Relaxed structures: amorphous SiO2/HfO2 with an oxide layer of 50% Nd and 50% Sr

Each slab has the added oxide between SiO2 below and HfO2 above. Learned potentials melted, quenched and relaxed it. DFT then relaxed only its middle, for up to 12 steps.

A slab (Hf24Nd4O106Si24Sr4), relaxed in r2SCAN:
162
Lattice="10.5 0 0 0 10.5 0 0 0 29" pbc="T T F"
O 7.371 4.934 5.181
O 4.651 5.591 5.153
O 1.428 1.684 5.428
O 9.384 2.866 5.423
O 2.756 3.813 5.389
O 6.246 7.569 5.367
O 9.777 0.232 5.692
Si 6.162 5.963 5.67
O 4.251 1.66 5.855
Si 10.389 1.69 5.996
O 6.855 2.518 6.032
Si 8.045 3.649 6.009
Si 3.29 5.213 5.971
O 2.093 6.323 5.984
O 6.211 10.37 5.994
Si 2.782 2.344 6.077
O 8.3 8.687 6.141
O 0.492 8.458 6.331
Si 6.706 8.83 6.313
Si 5.757 1.38 6.468
Si 9.676 9.382 6.576
Si 1.117 7.121 7.022
O 6.214 5.723 7.275
O 8.59 4.231 7.449
O 3.717 4.89 7.502
O 10.267 6.33 7.508
O 10.495 1.789 7.628
O 2.528 2.356 7.696
O 6.161 8.542 7.81
O 5.701 1.542 8.081
O 9.468 9.701 8.147
O 0.676 4.146 8.313
Si 9.78 4.975 8.274
Si 5.046 5.304 8.307
O 2.06 7.514 8.293
Si 1.121 2.605 8.47
O 5.773 4.109 9.087
O 4.777 6.699 9.11
Si 5.58 8.106 9.234
Si 5.425 2.529 9.345
Si 9.581 10.028 9.721
O 9.181 5.14 9.793
Si 2.259 6.72 9.807
O 4.675 9.261 9.897
O 8.714 0.879 9.983
O 1.182 2.281 10.003
O 3.95 2.719 9.978
O 2.988 5.221 10.07
O 0.594 10.178 10.222
O 0.781 6.375 10.341
O 6.728 7.801 10.333
O 6.39 2.044 10.499
O 8.969 8.893 10.737
O 2.812 7.79 10.857
Si 3.62 3.991 10.963
Si 7.608 1.23 11.12
Si 10.158 5.495 11.078
Si 3.762 9.063 11.255
Si 7.482 8.762 11.406
O 2.864 10.411 11.401
Si 1.119 2.75 11.53
O 6.997 10.304 11.649
O 0.142 4.031 11.73
Si 1.268 10.401 11.698
O 4.809 4.427 11.948
O 2.55 3.328 12.01
O 8.243 2.201 12.21
O 0.84 1.379 12.316
O 9.499 6.228 12.313
Sr 7.078 5.481 12.355
O 4.45 8.702 12.635
O 7.422 8.031 12.821
O 0.887 9.305 12.778
Si 8.241 2.477 13.847
Nd 9.56 8.382 13.8
O 2.506 5.441 13.926
O 8.496 4.069 14.037
Hf 4.215 4.519 13.988
Sr 2.404 7.803 14.154
O 5.727 5.627 14.289
O 9.379 1.525 14.441
O 6.806 2.007 14.396
Nd 0.29 4.837 14.424
Nd 5.753 9.077 14.584
O 0.144 6.969 14.983
O 4.272 3.057 15.268
O 4.67 0.336 15.416
O 8.387 9.475 15.437
Sr 2.529 1.345 15.532
O 0.877 3.06 15.661
O 4.001 8.018 15.764
O 0.871 10.078 15.905
Hf 9.653 0.475 16.117
Hf 5.797 1.865 16.102
Sr 7.469 5.427 16.169
O 6.586 7.687 16.198
O 6.738 3.381 17.052
O 6.895 0.41 17.155
O 9.637 4.795 17.326
O 2.112 4.834 17.443
Hf 4.835 7.382 17.434
Hf 7.643 8.839 17.491
Hf 0.63 3.463 17.57
O 9.768 1.83 17.675
O 9.452 9.77 17.796
O 5.478 5.555 17.88
O 1.984 1.893 18.137
Nd 1.24 8.949 18.144
O 8.338 7.123 18.17
O 4.86 2.021 18.319
O 5.732 8.893 18.345
O 3.136 7.453 18.529
Hf 6.018 3.836 18.828
O 0.584 6.942 19
Hf 5.949 0.378 19.1
Hf 2.257 5.759 19.122
Hf 9.362 5.758 19.096
Hf 9.115 0.742 19.279
O 7.363 1.876 19.424
Hf 3.174 1.926 19.593
O 0.597 4.395 19.639
O 7.692 9.801 19.639
O 3.985 0.039 19.664
O 3.918 4.031 19.695
O 7.673 4.66 19.66
O 0.489 10.221 19.757
O 2.333 0.659 21.327
O 5.827 0.657 21.321
O 9.336 0.66 21.319
O 2.333 5.907 21.323
O 5.831 5.908 21.323
O 9.334 5.911 21.321
O 2.331 3.385 21.517
O 5.828 3.387 21.512
O 9.33 3.389 21.514
O 2.334 8.634 21.515
O 5.829 8.636 21.519
O 9.333 8.64 21.515
Hf 0.58 4.505 21.807
Hf 4.08 4.506 21.808
Hf 7.58 4.505 21.807
Hf 0.584 9.756 21.808
Hf 4.081 9.755 21.812
Hf 7.581 9.754 21.806
Hf 2.331 1.921 22.909
Hf 5.829 1.92 22.902
Hf 9.331 1.919 22.902
Hf 2.331 7.17 22.906
Hf 5.831 7.169 22.907
Hf 9.332 7.172 22.903
O 0.581 0.631 23.279
O 4.082 0.632 23.281
O 7.582 0.63 23.272
O 0.578 3.072 23.332
O 4.081 3.073 23.334
O 7.578 3.07 23.328
O 0.582 5.882 23.275
O 4.08 5.88 23.279
O 7.582 5.881 23.275
O 0.582 8.323 23.333
O 4.08 8.322 23.339
O 7.581 8.322 23.332

A slab (Hf24Nd4O106Si24Sr4), relaxed in r2SCAN:
162
Lattice="10.5 0 0 0 10.5 0 0 0 30" pbc="T T F"
O 0.847 8.879 5.466
O 0.932 1.259 5.682
O 0.265 6.257 5.793
O 2.784 7.264 5.809
Si 1.23 7.497 6.236
Si 0.783 10.255 6.317
O 1.045 3.868 6.387
O 5.348 8.243 6.418
O 8.918 4.305 6.455
O 4.71 5.647 6.546
Si 10.377 4.962 6.7
Si 4.135 7.156 6.665
Si 1.398 2.364 6.811
O 9.794 10.191 6.914
O 8.168 1.87 7.037
O 2.973 2.084 7.112
O 4.761 0.127 7.203
O 6.418 3.913 7.233
O 2.071 10.156 7.336
Si 7.937 3.423 7.41
O 7.31 9.97 7.418
Si 5.804 9.42 7.487
Si 8.584 0.428 7.661
Si 3.33 0.616 7.742
Si 5.347 4.935 7.862
O 1.03 7.616 7.866
O 0.608 2.029 8.192
O 3.703 7.353 8.224
O 10.328 5.417 8.262
O 4.253 4.157 8.771
O 5.888 6.121 8.884
O 8.192 3.64 8.984
Si 0.256 6.779 9.031
O 5.713 8.797 8.99
O 9.165 0.664 9.182
O 3.46 0.611 9.349
Si 4.938 7.411 9.281
Si 10.488 1.51 9.589
O 10.011 7.989 9.886
O 1.291 6.534 10.307
Si 4.227 3.781 10.365
O 1.082 0.786 10.512
O 5.043 2.389 10.548
Si 8.646 3.563 10.486
O 2.106 9.009 10.537
Si 2.599 0.07 10.642
O 10.016 2.694 10.6
O 4.583 7.382 10.849
Si 0.872 8.037 10.901
O 2.722 3.795 11.043
O 8.999 5.011 11.098
O 5.061 4.862 11.236
O 7.473 2.971 11.354
Si 6.157 2.103 11.69
O 6.648 0.553 11.789
Si 4.65 6.248 12.014
O 3.164 0.479 12.059
O 0.391 8.279 12.431
Si 2.311 4.59 12.459
O 0.708 4.937 12.514
Si 9.632 5.139 12.57
O 3.109 6.001 12.553
O 8.472 9.263 12.578
Si 7.619 0.088 13.027
Sr 1.292 1.608 12.999
O 5.685 2.615 13.132
O 5.626 6.411 13.24
O 9.101 6.546 13.154
O 8.702 1.346 13.302
Si 9.469 8.175 13.276
O 2.555 3.637 13.714
O 9.013 4.049 13.658
Si 8.889 2.53 14.438
Nd 6.176 4.525 14.408
O 6.804 10.417 14.382
Nd 4.73 1.148 14.702
O 9.495 8.336 14.847
O 2.48 0.656 15.111
O 10.314 2.108 15.063
O 7.706 2.842 15.464
O 4.816 3.276 15.719
Sr 9.206 6.041 15.811
Sr 2.836 4.932 16.048
O 4.258 6.995 16.326
Sr 8.419 9.894 16.336
Hf 1.229 1.38 16.439
O 6.843 5.601 16.525
O 4.967 10.247 16.542
Nd 3.076 8.949 16.596
O 0.873 6.526 16.652
O 0.385 10.139 16.831
O 1.372 3.305 17.074
Nd 6.195 3.12 17.625
Hf 5.683 6.771 17.702
O 7.425 1.047 18.016
O 7.011 8.512 17.961
O 2.289 0.756 18.119
O 4.715 5.039 18.351
O 9.617 5.054 18.354
Hf 0.436 6.785 18.516
O 4.48 8.524 18.461
O 9.665 8.478 18.47
Hf 5.783 10.236 18.502
O 4.821 1.537 18.561
O 10.163 1.594 18.591
O 1.813 8.315 18.697
Hf 0.545 3.529 18.872
Hf 0.6 10.134 18.92
O 1.714 5.395 19.191
O 7.432 3.289 19.596
O 7.145 6.534 19.609
Hf 8.431 1.419 19.823
Hf 3.336 1.431 19.92
O 2.147 3.059 19.909
Hf 8.2 8.36 19.855
Hf 3.516 4.817 19.99
Hf 8.384 5.003 20.043
Hf 3.299 8.595 20.086
O 7.228 10.145 20.075
O 9.697 6.723 20.436
O 4.58 10.185 20.396
O 9.712 10.241 20.419
O 2.025 10.253 20.376
O 4.544 3.186 20.536
O 9.774 3.318 20.497
O 4.132 6.727 20.487
O 3.293 1.469 22.111
O 8.54 1.467 22.107
O 3.288 4.961 22.113
O 8.538 4.961 22.114
O 3.292 8.46 22.114
O 8.54 8.458 22.113
O 0.566 1.464 22.307
O 5.817 1.462 22.303
O 0.564 4.963 22.316
O 5.815 4.962 22.31
O 0.566 8.46 22.31
O 5.816 8.461 22.307
Hf 4.7 3.212 22.595
Hf 9.951 3.212 22.6
Hf 4.701 6.71 22.597
Hf 9.951 6.712 22.603
Hf 4.704 10.213 22.596
Hf 9.954 10.212 22.594
Hf 2.038 1.463 23.695
Hf 7.288 1.463 23.691
Hf 2.037 4.961 23.699
Hf 7.286 4.961 23.698
Hf 2.037 8.46 23.698
Hf 7.286 8.46 23.695
O 0.888 3.21 24.127
O 3.329 3.212 24.069
O 6.138 3.211 24.12
O 8.58 3.211 24.071
O 0.888 6.714 24.13
O 3.328 6.711 24.068
O 6.138 6.712 24.123
O 8.578 6.712 24.073
O 0.891 10.213 24.121
O 3.331 10.214 24.066
O 6.141 10.214 24.121
O 8.58 10.215 24.061
